Relaxed surfaces of NbN (P-62m)

Miller indices refer to the conventional cell with roughly a = 5.2 Å, c = 2.9 Å. A slab's termination, or an adsorbate's site, needn't be the most stable one. Unless it was free, the lattice is the bulk crystal's, which may come from another functional.

A (10-11) slab (15 N and 15 Nb atoms), relaxed in PBEsol:
30
Lattice="5.1921 0 0 2.596 5.3452 0 0 0 26.4099" pbc="T T F"
N 0.951 1.589 7.514
Nb 5.249 3.255 8.042
N 5.797 5.334 8.334
Nb 5.196 0.062 8.355
Nb 2.592 1.98 8.73
N 3.602 3.887 9.291
N 6.205 3.036 9.843
Nb 5.195 4.867 10.366
N 3.148 1.564 10.773
Nb 5.179 1.559 10.775
Nb 2.601 3.602 11.165
N 1.016 0.079 11.728
N 6.21 4.599 12.256
Nb 2.596 1.082 12.798
N 3.159 3.125 13.205
Nb 5.186 3.125 13.205
Nb 2.596 5.169 13.611
N 1.018 1.652 14.154
N 3.612 0.826 14.682
Nb 2.601 2.649 15.245
N 3.148 4.687 15.637
Nb 5.179 4.691 15.634
Nb 5.195 1.383 16.044
N 6.205 3.215 16.567
N 3.602 2.363 17.119
Nb 2.592 4.271 17.68
Nb 2.6 0.844 18.055
N 0.605 0.917 18.076
Nb 5.249 2.996 18.368
N 6.143 4.661 18.896

A (11-20) slab (15 N and 15 Nb atoms), relaxed in PBEsol with the first 11 atoms held:
30
Lattice="2.8901 0 0 0 8.993 0 0 0 26.1813" pbc="T T F"
N 0 2.735 11.003
N 0 6.258 11.003
Nb 0 0 12.582
Nb 1.445 2.998 12.582
Nb 1.445 5.995 12.582
N 0 4.496 13.144
N 0 1.762 13.599
N 0 7.231 13.599
Nb 1.445 1.499 15.178
Nb 0 4.496 15.178
Nb 1.445 7.494 15.178
Nb 0 0 7.373
Nb 1.445 2.988 7.567
N 0 4.496 7.59
Nb 1.445 6.005 7.567
N 0 1.687 8.438
N 0 7.306 8.438
Nb 0 4.496 9.909
Nb 1.445 1.484 10.01
Nb 1.445 7.509 10.01
N 0 0 10.573
N 0 0 15.732
N 0 2.736 16.171
N 0 6.257 16.171
Nb 0 0 17.788
Nb 1.445 2.968 17.827
Nb 1.445 6.025 17.827
N 0 4.496 18.279
N 0 1.739 18.659
N 0 7.254 18.659

A (11-22) slab (27 N and 27 Nb atoms), relaxed in PBEsol with the first 24 atoms held:
54
Lattice="5.9423 0 0 0 8.993 0 0 0 26.365" pbc="T T F"
Nb 1.406 0 10.905
Nb 4.377 1.499 10.905
Nb 4.377 7.494 10.905
N 0.915 4.496 11.178
N 0.517 1.762 11.399
N 0.517 7.231 11.399
Nb 2.108 2.998 12.167
Nb 5.08 4.496 12.167
Nb 2.108 5.995 12.167
N 4.589 0 12.44
N 4.191 2.735 12.662
N 4.191 6.258 12.662
Nb 2.811 0 13.43
Nb 5.782 1.499 13.43
Nb 5.782 7.494 13.43
N 2.32 4.496 13.703
N 1.923 1.762 13.925
N 1.923 7.231 13.925
Nb 3.514 2.998 14.692
Nb 0.543 4.496 14.692
Nb 3.514 5.995 14.692
N 0.052 0 14.966
N 5.596 2.735 15.187
N 5.596 6.258 15.187
N 1.879 0 7.545
Nb 0.062 0 8.419
Nb 2.954 1.415 8.474
Nb 2.954 7.578 8.474
N 5.51 4.496 8.796
N 5.052 1.718 8.858
N 5.052 7.275 8.858
Nb 0.644 2.979 9.631
Nb 0.644 6.014 9.631
Nb 3.764 4.496 9.655
N 3.182 0 9.955
N 2.806 2.758 10.141
N 2.806 6.235 10.141
Nb 4.201 0 15.936
Nb 1.234 1.511 15.944
Nb 1.234 7.482 15.944
N 3.742 4.496 16.266
N 3.322 1.754 16.42
N 3.322 7.239 16.42
Nb 1.935 4.496 17.215
Nb 4.968 2.947 17.252
Nb 4.968 6.046 17.252
N 1.372 0 17.445
N 1.076 2.747 17.722
N 1.076 6.246 17.722
Nb 2.683 1.477 18.348
Nb 2.683 7.516 18.348
Nb 5.522 0 18.445
N 4.575 1.673 18.861
N 4.575 7.32 18.861

A (11-21) slab (18 N and 18 Nb atoms), relaxed in PBEsol with the first 12 atoms held:
36
Lattice="5.9423 0 0 -0.8627 5.8793 0 0 0 25.4021" pbc="T T F"
Nb 2.811 3.254 11.253
N 0.026 0.03 11.671
N 3.7 1.588 12.009
N 1.034 3.891 12.009
Nb 2.108 0.148 12.218
Nb -0.16 2.108 12.218
Nb 4.217 4.881 13.184
N 1.432 1.657 13.602
N 5.106 3.215 13.941
N 2.439 5.518 13.941
Nb 3.514 1.775 14.15
Nb 1.246 3.734 14.15
Nb 0.022 0.025 7.522
N 2.383 2.759 7.86
N 4.207 0.601 8.153
N -0.016 4.25 8.153
Nb 4.325 2.736 8.423
Nb 2.079 4.676 8.423
Nb 1.412 1.634 9.216
N 3.694 4.275 9.769
N 5.602 2.264 10.085
N 1.426 5.872 10.085
Nb 4.38 0.472 10.272
Nb -0.169 4.402 10.272
Nb 0.553 0.64 15.133
N 2.812 3.254 15.578
N 4.696 1.278 15.85
N 0.582 4.832 15.85
Nb 4.91 3.412 16.091
Nb 2.663 5.353 16.091
Nb 1.902 2.201 17.099
N 4.307 4.985 17.425
N 2.82 0.546 17.853
Nb 4.94 1.101 17.852
N 0.13 2.869 17.853
Nb 0.372 5.047 17.852
